Relaxed surfaces of HgY3Se2 (P-3m1)

Miller indices refer to the conventional cell with roughly a = 4.0 Å, c = 10.7 Å. A slab's termination, or an adsorbate's site, needn't be the most stable one. Unless it was free, the lattice is the bulk crystal's, which may come from another functional.

A (0001) slab (1 Hg, 2 Se and 3 Y atoms), relaxed in r2SCAN+rVV10 with the first 2 atoms held:
6
Lattice="4.0106 0 0 -2.0053 3.4733 0 0 0 24.3264" pbc="T T F"
Se 0 2.316 11.029
Y 2.005 1.158 12.773
Se 2.005 1.158 7.691
Y 0 0 9.125
Hg 0 0 14.775
Y 0 2.316 16.623
